Relaxed structures from a DFT study of SiCl2N(CH3)2 adsorbed on Si-terminated IrSi(011) (axes b < a < c)

They can include metastable forms and reference structures, such as a clean host or a free molecule. Learned potentials proposed many of the starting structures, and made any amorphous part.

A slab (C2Cl2H6Ir48NSi49), relaxed in rev-vdW-DF2 with the first 48 atoms held:
108
Lattice="13.176 0 0 -5.5698 11.9409 0 0 0 25" pbc="T T F"
Si 6.923 2.416 6
Si -0.296 2.818 6
Si 2.237 5.401 6
Si 8.194 5.803 6
Si -2.449 8.386 6
Si 3.507 8.788 6
Si 6.04 11.371 6
Si -1.179 11.774 6
Ir 0.398 0.6 6.788
Ir 4.62 2.107 6.788
Ir 8.888 3.585 6.788
Ir -0.066 5.092 6.788
Ir 4.201 6.571 6.788
Ir 8.423 8.078 6.788
Ir -0.485 9.556 6.788
Ir 3.737 11.063 6.788
Ir 6.696 0.194 7.05
Ir 10.963 1.672 7.05
Ir 2.009 3.179 7.05
Ir 6.277 4.657 7.05
Ir -2.677 6.164 7.05
Ir 1.59 7.643 7.05
Ir 5.812 9.15 7.05
Ir -3.096 10.628 7.05
Si 2.703 0.961 7.837
Si 8.66 1.364 7.837
Si 11.193 3.947 7.837
Si 3.973 4.349 7.837
Si 6.506 6.932 7.837
Si -0.713 7.334 7.837
Si 1.82 9.917 7.837
Si 7.777 10.319 7.837
Si 12.434 0.724 8.916
Si 5.215 1.126 8.916
Si 7.747 3.709 8.916
Si 0.528 4.111 8.916
Si 3.061 6.694 8.916
Si 9.018 7.096 8.916
Si -1.625 9.68 8.916
Si 4.331 10.082 8.916
Ir 10.131 0.415 9.704
Ir 1.222 1.894 9.704
Ir 5.444 3.401 9.704
Ir 9.712 4.879 9.704
Ir 0.758 6.386 9.704
Ir 5.025 7.864 9.704
Ir -3.929 9.371 9.704
Ir 0.339 10.849 9.704
Ir -1.374 2.975 9.911
Ir 2.841 4.487 9.917
Ir 7.114 5.963 9.911
Ir -1.852 7.471 9.909
Ir 2.426 8.943 9.905
Ir 6.641 10.459 9.912
Ir -2.256 11.931 9.906
Ir 7.523 1.496 9.984
Si 3.518 2.265 10.748
Si 9.53 2.655 10.737
Si 4.822 5.639 10.746
Si 7.314 8.242 10.744
Si 0.14 8.623 10.719
Si 2.631 11.218 10.726
Si -4.552 11.61 10.738
Si -1.173 5.258 10.75
Si 0.123 2.156 11.879
Si 6.144 2.517 11.88
Si 8.608 5.141 11.886
Si 1.458 5.479 11.884
Si 3.916 8.126 11.875
Si -3.243 8.472 11.876
Si -0.728 11.109 11.893
Si 5.275 11.471 11.869
Ir 11.008 1.862 12.604
Ir 2.171 3.276 12.6
Ir 6.305 4.853 12.598
Ir -2.519 6.268 12.601
Ir 1.61 7.817 12.571
Ir 5.958 9.262 12.588
Ir -3.059 10.817 12.575
Ir -0.997 8.851 12.745
Ir 6.8 0.335 12.841
Ir 4.195 1.374 12.829
Ir 8.39 2.881 12.775
Ir -0.481 4.339 12.811
Ir 3.695 5.884 12.809
Ir 8.002 7.333 12.813
Ir 3.294 10.318 12.785
Ir 7.504 11.842 12.806
Si 9.165 0.646 13.401
Si 1.861 1.064 13.411
Si 4.415 3.663 13.412
Si 10.352 4.051 13.413
Si -0.262 6.623 13.415
Si 5.669 7.048 13.415
Si 8.226 9.614 13.412
Si 0.987 9.935 13.532
Si 6.498 0.246 15.107
N 0.864 10.306 15.438
H -1.264 10.157 15.515
H 2.973 10.061 15.678
H -0.374 8.693 16.02
Cl 4.825 0.984 16.119
H 1.986 8.623 16.06
C 2.04 9.718 16.146
C -0.387 9.792 16.064
Cl 8.054 0.907 16.364
H -0.439 10.122 17.111
H 2.025 10.02 17.203

A slab (C2Cl2H6Ir48NSi49), relaxed in rev-vdW-DF2 with the first 48 atoms held:
108
Lattice="13.176 0 0 -5.5698 11.9409 0 0 0 25" pbc="T T F"
Si 6.923 2.416 6
Si -0.296 2.818 6
Si 2.237 5.401 6
Si 8.194 5.803 6
Si -2.449 8.386 6
Si 3.507 8.788 6
Si 6.04 11.371 6
Si -1.179 11.774 6
Ir 0.398 0.6 6.788
Ir 4.62 2.107 6.788
Ir 8.888 3.585 6.788
Ir -0.066 5.092 6.788
Ir 4.201 6.571 6.788
Ir 8.423 8.078 6.788
Ir -0.485 9.556 6.788
Ir 3.737 11.063 6.788
Ir 6.696 0.194 7.05
Ir 10.963 1.672 7.05
Ir 2.009 3.179 7.05
Ir 6.277 4.657 7.05
Ir -2.677 6.164 7.05
Ir 1.59 7.643 7.05
Ir 5.812 9.15 7.05
Ir -3.096 10.628 7.05
Si 2.703 0.961 7.837
Si 8.66 1.364 7.837
Si 11.193 3.947 7.837
Si 3.973 4.349 7.837
Si 6.506 6.932 7.837
Si -0.713 7.334 7.837
Si 1.82 9.917 7.837
Si 7.777 10.319 7.837
Si 12.434 0.724 8.916
Si 5.215 1.126 8.916
Si 7.747 3.709 8.916
Si 0.528 4.111 8.916
Si 3.061 6.694 8.916
Si 9.018 7.096 8.916
Si -1.625 9.68 8.916
Si 4.331 10.082 8.916
Ir 10.131 0.415 9.704
Ir 1.222 1.894 9.704
Ir 5.444 3.401 9.704
Ir 9.712 4.879 9.704
Ir 0.758 6.386 9.704
Ir 5.025 7.864 9.704
Ir -3.929 9.371 9.704
Ir 0.339 10.849 9.704
Ir 7.521 1.5 9.909
Ir -1.377 2.973 9.905
Ir 2.838 4.488 9.912
Ir 7.117 5.961 9.906
Ir 2.429 8.945 9.911
Ir 6.644 10.458 9.917
Ir -2.259 11.933 9.911
Ir -1.85 7.466 9.984
Si 3.511 2.272 10.744
Si 9.513 2.652 10.719
Si -1.173 5.248 10.726
Si 4.821 5.639 10.738
Si 7.322 8.236 10.749
Si 0.157 8.626 10.737
Si -4.551 11.609 10.746
Si 2.63 11.229 10.75
Si 0.113 2.155 11.875
Si 6.13 2.502 11.876
Si 8.645 5.139 11.893
Si 1.472 5.5 11.868
Si 3.926 8.127 11.879
Si -3.229 8.488 11.881
Si -0.765 11.111 11.886
Si 5.262 11.449 11.884
Ir 6.854 0.298 12.602
Ir 10.983 1.847 12.57
Ir 2.155 3.292 12.588
Ir 6.314 4.846 12.575
Ir 1.635 7.833 12.604
Ir 5.974 9.247 12.6
Ir -3.068 10.823 12.598
Ir 8.376 2.881 12.746
Ir 4.199 1.363 12.813
Ir -0.509 4.347 12.785
Ir 3.701 5.872 12.806
Ir -2.573 6.305 12.842
Ir 7.998 7.345 12.83
Ir -0.983 8.851 12.775
Ir 3.322 10.31 12.811
Ir 7.499 11.855 12.809
Si 9.111 0.653 13.415
Si 1.866 1.078 13.415
Si 4.423 3.644 13.413
Si -0.208 6.616 13.401
Si 5.664 7.035 13.411
Si 8.218 9.634 13.412
Si 0.979 10.022 13.413
Si 10.361 3.964 13.532
Si -2.878 6.214 15.109
N 10.244 4.332 15.438
H 8.117 4.169 15.524
H -0.821 4.1 15.67
H 9.02 2.711 16.029
H 11.378 2.655 16.053
C -1.75 3.751 16.141
C 8.999 3.811 16.07
Cl 8.618 6.941 16.114
Cl -1.329 6.883 16.37
H 8.949 4.143 17.117
H -1.762 4.051 17.198

A slab (C2Cl2H6Ir48NSi49), relaxed in rev-vdW-DF2 with the first 48 atoms held:
108
Lattice="13.176 0 0 -5.5698 11.9409 0 0 0 25" pbc="T T F"
Si 6.923 2.416 6
Si -0.296 2.818 6
Si 2.237 5.401 6
Si 8.194 5.803 6
Si -2.449 8.386 6
Si 3.507 8.788 6
Si 6.04 11.371 6
Si -1.179 11.774 6
Ir 0.398 0.6 6.788
Ir 4.62 2.107 6.788
Ir 8.888 3.585 6.788
Ir -0.066 5.092 6.788
Ir 4.201 6.571 6.788
Ir 8.423 8.078 6.788
Ir -0.485 9.556 6.788
Ir 3.737 11.063 6.788
Ir 6.696 0.194 7.05
Ir 10.963 1.672 7.05
Ir 2.009 3.179 7.05
Ir 6.277 4.657 7.05
Ir -2.677 6.164 7.05
Ir 1.59 7.643 7.05
Ir 5.812 9.15 7.05
Ir -3.096 10.628 7.05
Si 2.703 0.961 7.837
Si 8.66 1.364 7.837
Si 11.193 3.947 7.837
Si 3.973 4.349 7.837
Si 6.506 6.932 7.837
Si -0.713 7.334 7.837
Si 1.82 9.917 7.837
Si 7.777 10.319 7.837
Si 12.434 0.724 8.916
Si 5.215 1.126 8.916
Si 7.747 3.709 8.916
Si 0.528 4.111 8.916
Si 3.061 6.694 8.916
Si 9.018 7.096 8.916
Si -1.625 9.68 8.916
Si 4.331 10.082 8.916
Ir 10.131 0.415 9.704
Ir 1.222 1.894 9.704
Ir 5.444 3.401 9.704
Ir 9.712 4.879 9.704
Ir 0.758 6.386 9.704
Ir 5.025 7.864 9.704
Ir -3.929 9.371 9.704
Ir 0.339 10.849 9.704
Ir 7.527 1.509 9.914
Ir -1.377 2.979 9.915
Ir 2.836 4.485 9.906
Ir -1.848 7.476 9.91
Ir 2.429 8.949 9.912
Ir 6.638 10.464 9.905
Ir -2.26 11.932 9.912
Ir 7.106 5.954 9.972
Si 3.512 2.272 10.732
Si 9.509 2.648 10.75
Si -1.171 5.259 10.748
Si 4.809 5.645 10.725
Si 7.296 8.267 10.729
Si 0.134 8.623 10.74
Si 2.631 11.228 10.745
Si -4.553 11.608 10.745
Si 0.104 2.145 11.884
Si 6.161 2.525 11.883
Si 8.615 5.127 11.871
Si 1.457 5.489 11.878
Si 3.94 8.12 11.89
Si -3.225 8.481 11.885
Si -0.764 11.1 11.88
Si 5.258 11.469 11.881
Ir 6.855 0.297 12.585
Ir 10.985 1.855 12.606
Ir 2.151 3.274 12.582
Ir -2.514 6.269 12.588
Ir 1.629 7.821 12.582
Ir 5.969 9.264 12.594
Ir -3.066 10.813 12.596
Ir 4.203 1.355 12.79
Ir 8.399 2.879 12.828
Ir -0.481 4.342 12.814
Ir 6.364 4.84 12.811
Ir 3.714 5.872 12.775
Ir 7.996 7.316 12.751
Ir -0.983 8.857 12.807
Ir 3.321 10.303 12.813
Ir 7.497 11.841 12.804
Si 9.108 0.64 13.428
Si 1.863 1.061 13.409
Si 4.376 3.626 13.37
Si 10.372 4.054 13.412
Si -0.258 6.624 13.416
Si 8.222 9.592 13.397
Si 0.991 10.02 13.41
Si 5.659 7.1 13.546
Si 6.565 5.026 15.083
H 3.745 6.024 15.544
N 5.758 6.738 15.458
H 7.609 7.746 15.762
H 3.976 7.725 16.032
Cl 8.354 5.065 16.147
C 4.405 6.713 16.088
H 6.145 8.7 16.142
C 6.608 7.704 16.207
Cl 5.403 3.696 16.251
H 4.488 6.396 17.137
H 6.687 7.391 17.258

A slab (C2Cl2H6Ir48NSi49), relaxed in rev-vdW-DF2 with the first 48 atoms held:
108
Lattice="13.176 0 0 -5.5698 11.9409 0 0 0 25" pbc="T T F"
Si 6.923 2.416 6
Si -0.296 2.818 6
Si 2.237 5.401 6
Si 8.194 5.803 6
Si -2.449 8.386 6
Si 3.507 8.788 6
Si 6.04 11.371 6
Si -1.179 11.774 6
Ir 0.398 0.6 6.788
Ir 4.62 2.107 6.788
Ir 8.888 3.585 6.788
Ir -0.066 5.092 6.788
Ir 4.201 6.571 6.788
Ir 8.423 8.078 6.788
Ir -0.485 9.556 6.788
Ir 3.737 11.063 6.788
Ir 6.696 0.194 7.05
Ir 10.963 1.672 7.05
Ir 2.009 3.179 7.05
Ir 6.277 4.657 7.05
Ir -2.677 6.164 7.05
Ir 1.59 7.643 7.05
Ir 5.812 9.15 7.05
Ir -3.096 10.628 7.05
Si 2.703 0.961 7.837
Si 8.66 1.364 7.837
Si 11.193 3.947 7.837
Si 3.973 4.349 7.837
Si 6.506 6.932 7.837
Si -0.713 7.334 7.837
Si 1.82 9.917 7.837
Si 7.777 10.319 7.837
Si 12.434 0.724 8.916
Si 5.215 1.126 8.916
Si 7.747 3.709 8.916
Si 0.528 4.111 8.916
Si 3.061 6.694 8.916
Si 9.018 7.096 8.916
Si -1.625 9.68 8.916
Si 4.331 10.082 8.916
Ir 10.131 0.415 9.704
Ir 1.222 1.894 9.704
Ir 5.444 3.401 9.704
Ir 9.712 4.879 9.704
Ir 0.758 6.386 9.704
Ir 5.025 7.864 9.704
Ir -3.929 9.371 9.704
Ir 0.339 10.849 9.704
Ir 7.527 1.504 9.915
Ir -1.375 2.978 9.91
Ir 2.837 4.488 9.912
Ir 7.11 5.958 9.906
Ir -1.848 7.477 9.912
Ir 2.431 8.952 9.914
Ir -2.255 11.931 9.905
Ir 6.637 10.45 9.971
Si 3.513 2.274 10.744
Si 9.506 2.654 10.747
Si -1.174 5.259 10.74
Si 4.819 5.636 10.731
Si 7.328 8.237 10.723
Si 0.132 8.624 10.745
Si 2.625 11.229 10.749
Si -4.524 11.599 10.73
Si 0.117 2.153 11.885
Si 6.144 2.493 11.884
Si 8.603 5.131 11.877
Si 1.451 5.491 11.88
Si 3.928 8.143 11.882
Si -3.239 8.495 11.889
Si -0.761 11.105 11.881
Si 5.248 11.466 11.871
Ir 6.851 0.289 12.605
Ir 10.988 1.863 12.587
Ir 2.163 3.283 12.595
Ir 6.301 4.825 12.581
Ir -2.533 6.274 12.58
Ir 1.615 7.828 12.585
Ir -3.06 10.816 12.595
Ir 4.199 1.35 12.803
Ir 8.382 2.891 12.814
Ir -0.49 4.344 12.807
Ir 3.695 5.873 12.789
Ir 7.995 7.339 12.772
Ir -0.998 8.856 12.813
Ir 5.94 9.305 12.811
Ir 3.303 10.32 12.828
Ir 7.495 11.83 12.751
Si 9.103 0.664 13.412
Si 1.855 1.056 13.398
Si 4.418 3.628 13.409
Si 10.356 4.057 13.416
Si -0.271 6.625 13.409
Si 5.68 6.99 13.369
Si 0.974 10.016 13.428
Si 8.287 9.619 13.545
Si 6.025 9.573 15.083
H 8.091 7.417 15.53
N 7.917 9.546 15.457
H -5.098 11.646 15.778
H -3.625 8.321 16.015
C 8.452 8.299 16.078
H -3.627 10.7 16.147
Cl 5.325 11.225 16.14
C -4.725 10.712 16.214
Cl 5.291 7.973 16.257
H 8.134 8.239 17.128
H 8.134 10.648 17.265

A slab (C2Cl2H6Ir48NSi49), relaxed in rev-vdW-DF2 with the first 48 atoms held:
108
Lattice="13.176 0 0 -5.5698 11.9409 0 0 0 25" pbc="T T F"
Si 6.923 2.416 6
Si -0.296 2.818 6
Si 2.237 5.401 6
Si 8.194 5.803 6
Si -2.449 8.386 6
Si 3.507 8.788 6
Si 6.04 11.371 6
Si -1.179 11.774 6
Ir 0.398 0.6 6.788
Ir 4.62 2.107 6.788
Ir 8.888 3.585 6.788
Ir -0.066 5.092 6.788
Ir 4.201 6.571 6.788
Ir 8.423 8.078 6.788
Ir -0.485 9.556 6.788
Ir 3.737 11.063 6.788
Ir 6.696 0.194 7.05
Ir 10.963 1.672 7.05
Ir 2.009 3.179 7.05
Ir 6.277 4.657 7.05
Ir -2.677 6.164 7.05
Ir 1.59 7.643 7.05
Ir 5.812 9.15 7.05
Ir -3.096 10.628 7.05
Si 2.703 0.961 7.837
Si 8.66 1.364 7.837
Si 11.193 3.947 7.837
Si 3.973 4.349 7.837
Si 6.506 6.932 7.837
Si -0.713 7.334 7.837
Si 1.82 9.917 7.837
Si 7.777 10.319 7.837
Si 12.434 0.724 8.916
Si 5.215 1.126 8.916
Si 7.747 3.709 8.916
Si 0.528 4.111 8.916
Si 3.061 6.694 8.916
Si 9.018 7.096 8.916
Si -1.625 9.68 8.916
Si 4.331 10.082 8.916
Ir 10.131 0.415 9.704
Ir 1.222 1.894 9.704
Ir 5.444 3.401 9.704
Ir 9.712 4.879 9.704
Ir 0.758 6.386 9.704
Ir 5.025 7.864 9.704
Ir -3.929 9.371 9.704
Ir 0.339 10.849 9.704
Ir 7.518 1.497 9.906
Ir 2.836 4.489 9.89
Ir 7.113 5.96 9.912
Ir -1.854 7.475 9.912
Ir 2.425 8.945 9.919
Ir 6.658 10.484 9.936
Ir -2.253 11.932 9.912
Ir 11.782 2.964 9.968
Si 3.527 2.268 10.733
Si 9.482 2.652 10.726
Si -1.182 5.272 10.732
Si 4.818 5.629 10.735
Si 7.321 8.241 10.728
Si 0.13 8.623 10.747
Si 2.619 11.233 10.731
Si -4.518 11.607 10.719
Si 0.106 2.112 11.861
Si 6.141 2.479 11.896
Si 8.607 5.11 11.878
Si 1.44 5.485 11.872
Si 3.894 8.09 11.882
Si -3.239 8.472 11.885
Si -0.804 11.09 11.895
Si 5.219 11.473 11.867
Ir 2.154 3.267 12.499
Ir 5.944 9.213 12.541
Ir 6.829 0.277 12.586
Ir 6.301 4.805 12.574
Ir -2.53 6.257 12.596
Ir 1.598 7.811 12.603
Ir -3.122 10.812 12.6
Ir 4.152 1.325 12.814
Ir 8.428 2.854 12.815
Ir -0.5 4.314 12.769
Ir 3.682 5.842 12.796
Ir 7.992 7.295 12.787
Ir -1.008 8.844 12.804
Ir 3.295 10.294 12.78
Ir 7.442 11.775 12.773
Ir 11.072 1.794 12.929
Si 4.395 3.603 13.395
Si 10.351 4.071 13.441
Si -0.276 6.591 13.416
Si 5.658 7.006 13.395
Si 8.204 9.565 13.41
Si 0.962 10.005 13.415
Si 9.067 0.609 13.453
Si 1.81 1.077 13.525
Si 12.291 1.238 14.889
H 1.115 3.545 15.249
N 1.068 1.409 15.283
H -4.221 11.289 15.804
C 1.491 2.719 15.865
H 2.591 2.756 15.876
Cl 6.164 11.423 15.922
C 1.548 0.342 16.218
H 2.635 0.462 16.349
Cl 11.634 2.648 16.367
H 1.104 2.808 16.887
H 1.044 0.446 17.189
